Relaxed structures from a DFT study of Mn on Mo's site at the ⟨100⟩ edge dislocation in Mo (Im-3m)

They can include metastable forms and reference structures, such as a clean host or a free molecule. Learned potentials proposed many of the starting structures, and made any amorphous part.

The defect in the dipole's cell (MnMo587, net moment 2.1 μB), relaxed in PBEsol with the first 384 atoms held:
588
Lattice="33.1361 0 0 0.0801 30.9729 2.2131 0 0 8.8525" pbc="T T T"
Mo 2.434 0.115 2.214
Mo 15.677 0.063 2.215
Mo 5.752 0.269 2.214
Mo 12.323 0.321 2.215
Mo 9.05 0.395 2.215
Mo 17.471 2.063 2.214
Mo 0.67 2.172 2.214
Mo 3.99 2.324 2.214
Mo 14.122 2.3 2.215
Mo 7.349 2.524 2.214
Mo 10.694 2.629 2.215
Mo 22.416 4.029 2.215
Mo 25.617 4.036 2.215
Mo 19.206 4.133 2.215
Mo 28.83 4.128 2.214
Mo 15.973 4.303 2.215
Mo 32.056 4.253 2.214
Mo 2.166 4.386 2.214
Mo 5.458 4.538 2.214
Mo 12.685 4.525 2.216
Mo 8.857 4.796 2.215
Mo 24.039 6.228 2.215
Mo 20.884 6.273 2.215
Mo 27.196 6.273 2.215
Mo 17.724 6.394 2.215
Mo 30.359 6.372 2.214
Mo 0.39 6.494 2.215
Mo 3.573 6.622 2.215
Mo 11.289 6.626 2.218
Mo 14.548 6.554 2.215
Mo 6.757 6.777 2.215
Mo 19.416 8.543 2.215
Mo 22.511 8.459 2.215
Mo 25.614 8.457 2.215
Mo 28.721 8.528 2.214
Mo 31.82 8.642 2.214
Mo 16.344 8.687 2.215
Mo 1.76 8.773 2.214
Mo 13.34 8.846 2.216
Mo 4.787 8.926 2.214
Mo 7.712 9.121 2.216
Mo 10.466 9.086 2.216
Mo 21.018 10.728 2.215
Mo 24.078 10.677 2.214
Mo 27.144 10.715 2.214
Mo 30.202 10.817 2.214
Mo 17.98 10.856 2.215
Mo 0.104 10.951 2.214
Mo 14.979 11.032 2.215
Mo 3.113 11.105 2.214
Mo 12.019 11.245 2.215
Mo 6.087 11.284 2.215
Mo 9.059 11.44 2.216
Mo 22.566 12.93 2.214
Mo 25.606 12.921 2.214
Mo 19.54 13.039 2.215
Mo 28.644 13.005 2.214
Mo 31.664 13.139 2.214
Mo 16.539 13.212 2.215
Mo 1.531 13.295 2.214
Mo 13.554 13.409 2.215
Mo 4.524 13.46 2.214
Mo 7.526 13.598 2.215
Mo 10.556 13.59 2.215
Mo 18.055 15.391 2.215
Mo 33.128 15.487 2.214
Mo 2.993 15.645 2.214
Mo 15.066 15.583 2.214
Mo 6.005 15.781 2.215
Mo 9.036 15.83 2.215
Mo 12.066 15.757 2.214
Mo 1.456 17.835 2.215
Mo 13.58 17.935 2.214
Mo 4.477 17.969 2.215
Mo 10.555 18.044 2.214
Mo 7.514 18.054 2.215
Mo 2.918 20.157 2.215
Mo 12.102 20.246 2.214
Mo 5.977 20.26 2.215
Mo 9.043 20.297 2.214
Mo 4.4 22.446 2.214
Mo 13.705 22.431 2.213
Mo 7.506 22.517 2.214
Mo 10.61 22.515 2.213
Mo 2.761 24.602 2.214
Mo 5.925 24.702 2.214
Mo 9.081 24.747 2.214
Mo 12.236 24.702 2.214
Mo 4.29 26.847 2.214
Mo 13.915 26.841 2.214
Mo 7.504 26.938 2.214
Mo 10.705 26.945 2.214
Mo 2.599 28.945 2.214
Mo 5.874 29.08 2.214
Mo 12.366 29.101 2.214
Mo 9.124 29.161 2.214
Mo 0.778 0.038 4.427
Mo 4.091 0.192 4.427
Mo 13.983 0.196 4.428
Mo 7.407 0.346 4.428
Mo 10.68 0.395 4.428
Mo 32.161 2.1 4.427
Mo 2.322 2.247 4.427
Mo 15.801 2.174 4.428
Mo 5.661 2.414 4.427
Mo 12.339 2.514 4.428
Mo 9 2.595 4.428
Mo 24.013 4.018 4.428
Mo 20.811 4.069 4.428
Mo 27.222 4.077 4.428
Mo 17.583 4.215 4.428
Mo 30.44 4.188 4.428
Mo 0.538 4.319 4.428
Mo 14.342 4.405 4.428
Mo 3.791 4.456 4.427
Mo 7.144 4.661 4.428
Mo 10.455 4.899 4.429
Mo 22.459 6.238 4.428
Mo 25.615 6.241 4.428
Mo 19.301 6.326 4.428
Mo 28.774 6.317 4.427
Mo 31.938 6.432 4.428
Mo 16.128 6.475 4.428
Mo 1.97 6.557 4.427
Mo 12.932 6.615 4.43
Mo 5.148 6.69 4.428
Mo 8.415 6.878 4.427
Mo 24.06 8.447 4.428
Mo 20.96 8.493 4.428
Mo 27.167 8.486 4.428
Mo 17.872 8.609 4.428
Mo 30.271 8.582 4.427
Mo 0.225 8.705 4.427
Mo 3.281 8.844 4.428
Mo 14.824 8.769 4.429
Mo 11.86 8.926 4.429
Mo 6.259 9.002 4.428
Mo 9.098 9.301 4.43
Mo 22.546 10.692 4.428
Mo 25.611 10.685 4.427
Mo 19.496 10.786 4.428
Mo 28.675 10.76 4.427
Mo 16.474 10.94 4.428
Mo 31.725 10.88 4.427
Mo 1.613 11.026 4.427
Mo 13.495 11.123 4.428
Mo 4.602 11.191 4.428
Mo 7.555 11.398 4.428
Mo 10.557 11.389 4.429
Mo 24.086 12.912 4.427
Mo 21.05 12.973 4.428
Mo 27.127 12.953 4.427
Mo 18.036 13.118 4.428
Mo 30.156 13.068 4.427
Mo 0.031 13.216 4.427
Mo 15.046 13.31 4.428
Mo 3.028 13.378 4.427
Mo 6.022 13.54 4.428
Mo 12.062 13.508 4.428
Mo 9.043 13.622 4.428
Mo 31.628 15.407 4.428
Mo 16.56 15.487 4.427
Mo 1.492 15.567 4.427
Mo 4.498 15.715 4.428
Mo 13.567 15.676 4.427
Mo 7.518 15.821 4.428
Mo 10.553 15.811 4.428
Mo 2.965 17.906 4.428
Mo 15.084 17.856 4.427
Mo 5.994 18.022 4.428
Mo 12.071 18.002 4.427
Mo 9.035 18.062 4.428
Mo 4.446 20.214 4.428
Mo 13.624 20.189 4.427
Mo 7.51 20.289 4.427
Mo 10.575 20.283 4.427
Mo 2.85 22.392 4.428
Mo 5.954 22.488 4.427
Mo 9.06 22.527 4.427
Mo 12.161 22.481 4.427
Mo 13.82 24.648 4.426
Mo 4.346 24.657 4.427
Mo 7.506 24.734 4.427
Mo 10.661 24.736 4.427
Mo 2.68 26.786 4.427
Mo 5.898 26.898 4.427
Mo 12.31 26.905 4.427
Mo 9.107 26.956 4.427
Mo 4.24 29.016 4.427
Mo 14.005 29.014 4.428
Mo 7.503 29.132 4.427
Mo 10.745 29.151 4.428
Mo 2.434 0.115 6.641
Mo 15.677 0.063 6.641
Mo 5.753 0.269 6.64
Mo 12.323 0.321 6.641
Mo 9.05 0.395 6.641
Mo 17.471 2.063 6.641
Mo 0.67 2.172 6.641
Mo 3.99 2.324 6.64
Mo 14.122 2.3 6.641
Mo 7.349 2.524 6.641
Mo 10.694 2.629 6.641
Mo 22.416 4.029 6.641
Mo 25.617 4.036 6.641
Mo 19.206 4.133 6.641
Mo 28.83 4.128 6.641
Mo 15.973 4.303 6.641
Mo 32.056 4.253 6.641
Mo 2.166 4.386 6.641
Mo 5.458 4.538 6.64
Mo 12.685 4.525 6.642
Mo 8.857 4.797 6.641
Mo 24.039 6.228 6.641
Mo 20.884 6.273 6.641
Mo 27.196 6.273 6.641
Mo 17.724 6.394 6.641
Mo 30.359 6.372 6.64
Mo 0.39 6.494 6.641
Mo 3.573 6.622 6.641
Mo 11.289 6.626 6.643
Mo 14.548 6.554 6.642
Mo 6.757 6.777 6.641
Mo 19.416 8.543 6.641
Mo 22.511 8.459 6.641
Mo 25.614 8.457 6.641
Mo 28.721 8.528 6.641
Mo 31.82 8.642 6.64
Mo 16.344 8.687 6.642
Mo 1.76 8.773 6.64
Mo 13.34 8.846 6.643
Mo 4.787 8.926 6.641
Mo 7.712 9.121 6.642
Mo 10.466 9.086 6.643
Mo 21.018 10.728 6.641
Mo 24.078 10.677 6.641
Mo 27.144 10.715 6.64
Mo 30.202 10.817 6.64
Mo 17.98 10.856 6.641
Mo 0.104 10.951 6.64
Mo 14.979 11.032 6.641
Mo 3.113 11.105 6.64
Mo 12.019 11.245 6.641
Mo 6.087 11.284 6.641
Mo 9.059 11.44 6.642
Mo 22.566 12.93 6.641
Mo 25.606 12.921 6.64
Mo 19.54 13.039 6.641
Mo 28.644 13.005 6.64
Mo 31.664 13.139 6.64
Mo 16.539 13.212 6.641
Mo 1.531 13.295 6.64
Mo 13.554 13.409 6.641
Mo 4.524 13.46 6.64
Mo 7.526 13.598 6.641
Mo 10.556 13.59 6.641
Mo 18.055 15.391 6.641
Mo 33.128 15.487 6.64
Mo 2.993 15.645 6.641
Mo 15.066 15.583 6.64
Mo 6.005 15.781 6.641
Mo 9.036 15.83 6.641
Mo 12.066 15.757 6.641
Mo 1.456 17.835 6.641
Mo 13.58 17.935 6.64
Mo 4.477 17.969 6.641
Mo 10.555 18.044 6.64
Mo 7.514 18.054 6.641
Mo 2.918 20.157 6.641
Mo 12.102 20.246 6.64
Mo 5.977 20.26 6.641
Mo 9.043 20.297 6.64
Mo 4.4 22.446 6.641
Mo 13.705 22.431 6.64
Mo 7.506 22.517 6.64
Mo 10.61 22.515 6.64
Mo 2.761 24.602 6.641
Mo 5.925 24.702 6.64
Mo 9.081 24.747 6.64
Mo 12.236 24.702 6.64
Mo 4.29 26.847 6.64
Mo 13.915 26.841 6.64
Mo 7.504 26.938 6.64
Mo 10.705 26.945 6.64
Mo 2.599 28.945 6.64
Mo 5.874 29.08 6.64
Mo 12.366 29.101 6.641
Mo 9.124 29.161 6.64
Mo 0.778 0.038 8.854
Mo 4.091 0.192 8.854
Mo 13.983 0.196 8.854
Mo 7.407 0.346 8.854
Mo 10.68 0.395 8.855
Mo 32.161 2.1 8.854
Mo 2.322 2.247 8.854
Mo 15.801 2.174 8.855
Mo 5.661 2.414 8.854
Mo 12.339 2.514 8.855
Mo 9 2.595 8.855
Mo 24.013 4.018 8.855
Mo 20.811 4.069 8.854
Mo 27.222 4.077 8.854
Mo 17.583 4.215 8.854
Mo 30.44 4.188 8.854
Mo 0.538 4.319 8.854
Mo 14.341 4.405 8.855
Mo 3.791 4.456 8.854
Mo 7.144 4.661 8.855
Mo 10.456 4.897 8.856
Mo 22.459 6.238 8.855
Mo 25.615 6.241 8.855
Mo 19.301 6.326 8.855
Mo 28.774 6.317 8.854
Mo 31.938 6.432 8.855
Mo 16.128 6.475 8.855
Mo 1.97 6.557 8.854
Mo 12.932 6.615 8.857
Mo 5.148 6.69 8.855
Mo 8.415 6.878 8.854
Mo 24.06 8.447 8.855
Mo 20.96 8.493 8.855
Mo 27.167 8.486 8.854
Mo 17.872 8.609 8.855
Mo 30.271 8.582 8.854
Mo 0.225 8.705 8.854
Mo 3.281 8.844 8.854
Mo 14.824 8.769 8.856
Mo 11.86 8.926 8.856
Mo 6.259 9.002 8.855
Mo 9.098 9.301 8.856
Mo 22.546 10.692 8.854
Mo 25.611 10.685 8.854
Mo 19.496 10.786 8.855
Mo 28.675 10.76 8.854
Mo 16.474 10.94 8.855
Mo 31.725 10.88 8.854
Mo 1.613 11.026 8.854
Mo 13.495 11.123 8.855
Mo 4.602 11.192 8.854
Mo 7.555 11.398 8.854
Mo 10.557 11.389 8.855
Mo 24.086 12.912 8.854
Mo 21.05 12.973 8.854
Mo 27.127 12.953 8.854
Mo 18.036 13.118 8.855
Mo 30.156 13.068 8.854
Mo 0.031 13.216 8.854
Mo 15.046 13.31 8.855
Mo 3.028 13.378 8.854
Mo 6.022 13.54 8.855
Mo 12.062 13.508 8.855
Mo 9.043 13.622 8.855
Mo 31.628 15.407 8.854
Mo 16.56 15.487 8.854
Mo 1.492 15.567 8.854
Mo 4.498 15.715 8.855
Mo 13.567 15.676 8.854
Mo 7.518 15.821 8.855
Mo 10.553 15.811 8.854
Mo 2.965 17.906 8.854
Mo 15.084 17.856 8.854
Mo 5.994 18.022 8.855
Mo 12.071 18.002 8.854
Mo 9.035 18.062 8.854
Mo 4.446 20.214 8.854
Mo 13.624 20.189 8.854
Mo 7.51 20.289 8.854
Mo 10.575 20.283 8.854
Mo 2.85 22.392 8.854
Mo 5.954 22.488 8.854
Mo 9.06 22.527 8.854
Mo 12.161 22.481 8.854
Mo 13.82 24.648 8.853
Mo 4.346 24.657 8.854
Mo 7.506 24.734 8.854
Mo 10.661 24.736 8.853
Mo 2.68 26.786 8.854
Mo 5.898 26.898 8.854
Mo 12.31 26.905 8.854
Mo 9.107 26.956 8.854
Mo 4.24 29.016 8.854
Mo 14.005 29.014 8.854
Mo 7.503 29.132 8.854
Mo 10.745 29.151 8.854
Mo 23.997 1.812 2.215
Mo 20.755 1.873 2.214
Mo 27.246 1.892 2.215
Mo 30.52 2.028 2.214
Mo 24.085 15.148 2.213
Mo 21.057 15.218 2.214
Mo 27.114 15.198 2.213
Mo 30.126 15.331 2.214
Mo 22.567 17.389 2.211
Mo 25.593 17.386 2.212
Mo 28.594 17.518 2.214
Mo 19.566 17.56 2.213
Mo 31.588 17.68 2.215
Mo 16.58 17.761 2.214
Mo 24.064 19.553 2.207
Mo 21.096 19.715 2.212
Mo 27.03 19.7 2.213
Mo 18.138 19.938 2.214
Mo 30.005 19.869 2.214
Mo 33.016 20.022 2.215
Mo 15.139 20.118 2.214
Mo 22.641 21.853 2.211
Mo 25.406 21.874 2.213
Mo 19.775 22.122 2.214
Mo 28.334 22.052 2.214
Mo 31.36 22.201 2.214
Mo 1.301 22.332 2.215
Mo 16.774 22.287 2.214
Mo 26.38 24.203 2.219
Mo 21.841 24.319 2.215
Mo 18.576 24.417 2.213
Mo 29.558 24.35 2.212
Mo 32.733 24.479 2.214
Mo 15.399 24.58 2.214
Mo 24.247 26.14 2.174
Mo 20.454 26.432 2.216
Mo 27.665 26.432 2.215
Mo 30.957 26.588 2.213
Mo 1.064 26.721 2.215
Mo 17.155 26.669 2.214
Mo 22.427 28.346 2.222
Mo 25.762 28.438 2.212
Mo 29.129 28.648 2.215
Mo 19.008 28.668 2.214
Mo 32.45 28.802 2.214
Mo 15.654 28.909 2.214
Mo 24.071 30.575 2.217
Mo 20.797 30.654 2.214
Mo 27.365 30.7 2.213
Mo 17.446 30.909 2.214
Mo 30.685 30.858 2.215
Mo 22.376 1.823 4.428
Mo 25.617 1.839 4.428
Mo 19.116 1.961 4.426
Mo 28.88 1.958 4.428
Mo 22.569 15.166 4.427
Mo 25.603 15.157 4.427
Mo 19.554 15.296 4.428
Mo 28.622 15.261 4.427
Mo 24.079 17.36 4.427
Mo 27.097 17.44 4.427
Mo 21.059 17.463 4.427
Mo 30.091 17.597 4.428
Mo 18.074 17.661 4.427
Mo 33.089 17.758 4.428
Mo 22.566 19.582 4.426
Mo 25.561 19.591 4.427
Mo 19.623 19.842 4.427
Mo 28.517 19.785 4.427
Mo 31.507 19.948 4.428
Mo 16.644 20.033 4.427
Mo 1.396 20.093 4.428
Mo 24.013 21.697 4.425
Mo 21.251 22.028 4.425
Mo 26.858 21.972 4.427
Mo 29.838 22.13 4.427
Mo 18.293 22.203 4.426
Mo 32.895 22.268 4.428
Mo 15.247 22.365 4.427
Mo 24.717 24.111 4.428
Mo 20.197 24.348 4.426
Mo 27.971 24.282 4.427
Mo 31.149 24.417 4.428
Mo 1.181 24.542 4.427
Mo 16.995 24.499 4.427
Mo 22.671 26.065 4.427
Mo 25.98 26.32 4.427
Mo 29.329 26.515 4.428
Mo 18.787 26.563 4.427
Mo 32.583 26.655 4.427
Mo 15.54 26.759 4.427
Mo 24.118 28.353 4.427
Mo 20.779 28.459 4.427
Mo 27.459 28.557 4.428
Mo 30.799 28.727 4.428
Mo 17.324 28.798 4.427
Mo 0.959 28.874 4.427
Mo 22.442 30.578 4.427
Mo 25.712 30.621 4.428
Mo 19.137 30.777 4.427
Mo 29.027 30.78 4.428
Mo 32.342 30.936 4.427
Mo 23.997 1.812 6.641
Mo 20.754 1.875 6.641
Mo 27.246 1.893 6.641
Mo 30.52 2.028 6.641
Mo 24.085 15.148 6.641
Mo 21.057 15.219 6.641
Mo 27.114 15.198 6.64
Mo 30.126 15.331 6.641
Mo 22.567 17.389 6.642
Mo 25.593 17.386 6.642
Mo 28.594 17.518 6.642
Mo 19.566 17.559 6.64
Mo 31.588 17.679 6.641
Mo 16.58 17.761 6.64
Mo 24.064 19.553 6.645
Mo 21.096 19.715 6.641
Mo 27.03 19.7 6.641
Mo 18.138 19.938 6.64
Mo 30.005 19.869 6.641
Mo 33.016 20.022 6.641
Mo 15.139 20.118 6.64
Mo 22.641 21.852 6.64
Mo 25.406 21.874 6.639
Mo 19.775 22.122 6.637
Mo 28.334 22.051 6.641
Mo 31.36 22.201 6.641
Mo 1.301 22.332 6.641
Mo 16.774 22.287 6.64
Mo 26.381 24.203 6.635
Mo 21.843 24.321 6.635
Mo 18.576 24.417 6.64
Mo 29.558 24.35 6.642
Mo 32.733 24.479 6.64
Mo 15.399 24.58 6.64
Mo 20.453 26.432 6.637
Mo 27.666 26.431 6.641
Mo 30.957 26.588 6.642
Mo 1.064 26.721 6.64
Mo 17.154 26.669 6.641
Mo 22.427 28.345 6.633
Mo 25.762 28.439 6.643
Mo 29.129 28.648 6.641
Mo 19.008 28.668 6.64
Mo 32.45 28.802 6.641
Mo 15.654 28.909 6.641
Mo 24.07 30.575 6.638
Mo 20.797 30.654 6.64
Mo 27.365 30.7 6.642
Mo 17.446 30.909 6.641
Mo 30.685 30.858 6.64
Mo 24.25 26.14 6.68
Mo 22.376 1.823 8.853
Mo 25.617 1.839 8.854
Mo 19.116 1.961 8.854
Mo 28.88 1.957 8.854
Mo 22.569 15.168 8.854
Mo 25.603 15.158 8.853
Mo 19.555 15.297 8.854
Mo 28.621 15.261 8.853
Mo 24.078 17.364 8.853
Mo 27.095 17.444 8.853
Mo 21.061 17.468 8.853
Mo 30.09 17.598 8.854
Mo 18.074 17.661 8.853
Mo 33.089 17.758 8.854
Mo 22.574 19.609 8.853
Mo 25.552 19.61 8.853
Mo 19.622 19.84 8.853
Mo 28.513 19.787 8.853
Mo 31.506 19.948 8.854
Mo 16.645 20.033 8.853
Mo 1.395 20.093 8.854
Mo 24.015 21.793 8.852
Mo 21.245 22.023 8.852
Mo 26.857 21.989 8.853
Mo 29.839 22.126 8.854
Mo 18.291 22.202 8.852
Mo 32.896 22.268 8.854
Mo 15.247 22.365 8.853
Mn 24.755 24.126 8.854
Mo 20.195 24.346 8.852
Mo 27.978 24.285 8.853
Mo 31.15 24.415 8.854
Mo 1.182 24.542 8.853
Mo 16.996 24.499 8.853
Mo 22.582 26.15 8.853
Mo 25.977 26.306 8.853
Mo 29.332 26.519 8.854
Mo 18.796 26.563 8.853
Mo 32.583 26.654 8.853
Mo 15.542 26.76 8.854
Mo 24.111 28.371 8.854
Mo 20.777 28.468 8.853
Mo 27.452 28.551 8.854
Mo 30.797 28.728 8.854
Mo 17.325 28.798 8.854
Mo 0.96 28.874 8.854
Mo 22.441 30.577 8.854
Mo 25.711 30.621 8.854
Mo 19.135 30.779 8.854
Mo 29.026 30.779 8.854
Mo 32.342 30.936 8.854
